Relaxed crystal structures

LuAu2 (I4/mmm), relaxed in r2SCAN:
{"group": "I4/mmm", "cell": {"a": 3.652, "c": 8.906}, "sites": [["Lu", "2a", 0, 0, 0], ["Au", "4e", 0, 0, 0.3356]]}

LuAuSn (F-43m), relaxed in r2SCAN:
{"group": "F-43m", "cell": {"a": 6.603}, "sites": [["Lu", "4a", 0, 0, 0], ["Sn", "4b", 0.5, 0.5, 0.5], ["Au", "4c", 0.25, 0.25, 0.25]]}

LuAu2In (Fm-3m), relaxed in r2SCAN:
{"group": "Fm-3m", "cell": {"a": 6.863}, "sites": [["Lu", "4a", 0, 0, 0], ["In", "4b", 0.5, 0.5, 0.5], ["Au", "8c", 0.25, 0.25, 0.25]]}

LiLuAu2 (Fm-3m), relaxed in r2SCAN:
{"group": "Fm-3m", "cell": {"a": 6.711}, "sites": [["Lu", "4a", 0, 0, 0], ["Li", "4b", 0.5, 0.5, 0.5], ["Au", "8c", 0.25, 0.25, 0.25]]}

LuPd2Au (P4/mmm), relaxed in r2SCAN:
{"group": "P4/mmm", "cell": {"a": 4.156, "c": 3.977}, "sites": [["Lu", "1a", 0, 0, 0], ["Au", "1c", 0.5, 0.5, 0], ["Pd", "2e", 0, 0.5, 0.5]]}

LuPt2Au (P4/mmm), relaxed in r2SCAN:
{"group": "P4/mmm", "cell": {"a": 4.16, "c": 3.982}, "sites": [["Lu", "1a", 0, 0, 0], ["Au", "1c", 0.5, 0.5, 0], ["Pt", "2e", 0, 0.5, 0.5]]}

LuPdAu2 (P4/mmm), relaxed in r2SCAN:
{"group": "P4/mmm", "cell": {"a": 4.202, "c": 4.147}, "sites": [["Lu", "1a", 0, 0, 0], ["Pd", "1c", 0.5, 0.5, 0], ["Au", "2e", 0, 0.5, 0.5]]}

LuPd2Au (I4/mmm), relaxed in r2SCAN:
{"group": "I4/mmm", "cell": {"a": 4.188, "c": 7.948}, "sites": [["Lu", "2a", 0, 0, 0], ["Au", "2b", 0, 0, 0.5], ["Pd", "4d", 0, 0.5, 0.25]]}

LuPt2Au (I4/mmm), relaxed in r2SCAN:
{"group": "I4/mmm", "cell": {"a": 4.142, "c": 8.149}, "sites": [["Lu", "2a", 0, 0, 0], ["Au", "2b", 0, 0, 0.5], ["Pt", "4d", 0, 0.5, 0.25]]}

LuPdAu (I4mm), relaxed in r2SCAN:
{"group": "I4mm", "cell": {"a": 3.579, "c": 8.9}, "sites": [["Lu", "2a", 0, 0, 0], ["Au", "2a", 0, 0, 0.3315], ["Pd", "2a", 0, 0, 0.6602]]}

LuPd2Au (I-4m2), relaxed in r2SCAN:
{"group": "I-4m2", "cell": {"a": 4.035, "c": 8.521}, "sites": [["Lu", "2a", 0, 0, 0], ["Pd", "2b", 0, 0, 0.5], ["Pd", "2c", 0, 0.5, 0.25], ["Au", "2d", 0, 0.5, 0.75]]}

LuPd2Au (I-4m2), relaxed in PBEsol:
{"group": "I-4m2", "cell": {"a": 4.005, "c": 8.443}, "sites": [["Lu", "2a", 0, 0, 0], ["Pd", "2b", 0, 0, 0.5], ["Pd", "2c", 0, 0.5, 0.25], ["Au", "2d", 0, 0.5, 0.75]]}

LuPd2Au (P4/mmm), relaxed in PBEsol:
{"group": "P4/mmm", "cell": {"a": 4.126, "c": 3.94}, "sites": [["Lu", "1a", 0, 0, 0], ["Au", "1c", 0.5, 0.5, 0], ["Pd", "2e", 0, 0.5, 0.5]]}

LuPt2Au (I-4m2), relaxed in r2SCAN:
{"group": "I-4m2", "cell": {"a": 4.04, "c": 8.545}, "sites": [["Lu", "2a", 0, 0, 0], ["Pt", "2b", 0, 0, 0.5], ["Pt", "2c", 0, 0.5, 0.25], ["Au", "2d", 0, 0.5, 0.75]]}

LuAuH (P-6m2), relaxed in r2SCAN:
{"group": "P-6m2", "cell": {"a": 3.65, "c": 4.249}, "sites": [["Lu", "1a", 0, 0, 0], ["Au", "1d", "1/3", "2/3", 0.5], ["H", "1e", "2/3", "1/3", 0]]}

LuPd2Au (P42/mmc), relaxed in r2SCAN:
{"group": "P4_2/mmc", "cell": {"a": 4.061, "c": 8.334}, "sites": [["Lu", "2e", 0, 0, 0.25], ["Pd", "2f", 0.5, 0.5, 0.25], ["Au", "2c", 0, 0.5, 0], ["Pd", "2d", 0, 0.5, 0.5]]}

LuPd2Au (I4/mmm), relaxed in r2SCAN:
{"group": "I4/mmm", "cell": {"a": 4.159, "c": 16.004}, "sites": [["Lu", "4e", 0, 0, 0.1267], ["Au", "4e", 0, 0, 0.377], ["Pd", "4c", 0, 0.5, 0], ["Pd", "4d", 0, 0.5, 0.25]]}
